Relaxed structures: Ti5Rh3

In Ti5Rh3, one Ti atom in 20 (8-fold site) was replaced by Zr or Mo. All runs used one cell of 32 atoms, in which the atoms and the lattice relaxed.

Ti5Rh3 (P63/mcm), relaxed in HSE06:
{"group": "P6_3/mcm", "cell": {"a": 7.553, "c": 5.014}, "sites": [["Rh", "6g", 0, 0.3968, 0.75], ["Ti", "4d", "1/3", "2/3", 0], ["Ti", "6g", 0, 0.2353, 0.25]]}

Zr substituting for Ti (8-fold site) in Ti5Rh3 (P63/mcm), 1 in 20, relaxed in r2SCAN:
{"group": "P312", "cell": {"a": 7.586, "c": 10.183}, "sites": [["Rh", "6l", 0.3972, 0.0016, 0.3758], ["Rh", "6l", 0.3976, 0.0052, 0.8709], ["Ti", "1d", "1/3", "2/3", 0.5], ["Ti", "1e", "2/3", "1/3", 0], ["Ti", "1f", "2/3", "1/3", 0.5], ["Ti", "2h", "1/3", "2/3", 0.2594], ["Ti", "2i", "2/3", "1/3", 0.2516], ["Ti", "6l", 0.0011, 0.2362, 0.624], ["Ti", "6l", 0.2363, 0.0052, 0.1264], ["Zr", "1c", "1/3", "2/3", 0]]}

Zr substituting for Ti (8-fold site) in Ti5Rh3 (P63/mcm), 1 in 20, relaxed in PBEsol:
{"group": "P312", "cell": {"a": 7.538, "c": 10.093}, "sites": [["Rh", "6l", 0.3975, 0.0014, 0.3759], ["Rh", "6l", 0.3976, 0.0051, 0.8709], ["Ti", "1d", "1/3", "2/3", 0.5], ["Ti", "1e", "2/3", "1/3", 0], ["Ti", "1f", "2/3", "1/3", 0.5], ["Ti", "2h", "1/3", "2/3", 0.2587], ["Ti", "2i", "2/3", "1/3", 0.2513], ["Ti", "6l", 0.0009, 0.2359, 0.6241], ["Ti", "6l", 0.236, 0.0045, 0.1262], ["Zr", "1c", "1/3", "2/3", 0]]}

Mo substituting for Ti (8-fold site) in Ti5Rh3 (P63/mcm), 1 in 20, relaxed in r2SCAN:
{"group": "P312", "cell": {"a": 7.574, "c": 10.097}, "sites": [["Mo", "1c", "1/3", "2/3", 0], ["Rh", "6l", 0.0045, 0.4004, 0.3751], ["Rh", "6l", 0.3987, 0.0067, 0.8746], ["Ti", "1d", "1/3", "2/3", 0.5], ["Ti", "1e", "2/3", "1/3", 0], ["Ti", "1f", "2/3", "1/3", 0.5], ["Ti", "2h", "1/3", "2/3", 0.2387], ["Ti", "2i", "2/3", "1/3", 0.2534], ["Ti", "6l", 0.0013, 0.2376, 0.6255], ["Ti", "6l", 0.2367, 0.0019, 0.1251]]}

Mo substituting for Ti (8-fold site) in Ti5Rh3 (P63/mcm), 1 in 20, relaxed in PBEsol:
{"group": "P312", "cell": {"a": 7.526, "c": 10.016}, "sites": [["Mo", "1c", "1/3", "2/3", 0], ["Rh", "6l", 0.0038, 0.4004, 0.3754], ["Rh", "6l", 0.3987, 0.0066, 0.8741], ["Ti", "1d", "1/3", "2/3", 0.5], ["Ti", "1e", "2/3", "1/3", 0], ["Ti", "1f", "2/3", "1/3", 0.5], ["Ti", "2h", "1/3", "2/3", 0.2399], ["Ti", "2i", "2/3", "1/3", 0.2532], ["Ti", "6l", 0.0007, 0.2369, 0.6255], ["Ti", "6l", 0.2364, 0.0011, 0.1249]]}

Mo substituting for Ti (8-fold site) in Ti5Rh3 (P63/mcm), 1 in 20, relaxed in HSE06:
{"group": "P312", "cell": {"a": 7.557, "c": 10.034}, "sites": [["Mo", "1c", "1/3", "2/3", 0], ["Rh", "6l", 0.0071, 0.4018, 0.3749], ["Rh", "6l", 0.4003, 0.0067, 0.8748], ["Ti", "1d", "1/3", "2/3", 0.5], ["Ti", "1e", "2/3", "1/3", 0], ["Ti", "1f", "2/3", "1/3", 0.5], ["Ti", "2h", "1/3", "2/3", 0.2371], ["Ti", "2i", "2/3", "1/3", 0.2575], ["Ti", "6l", 0.0021, 0.2379, 0.6255], ["Ti", "6l", 0.2372, 0.0023, 0.1253]]}
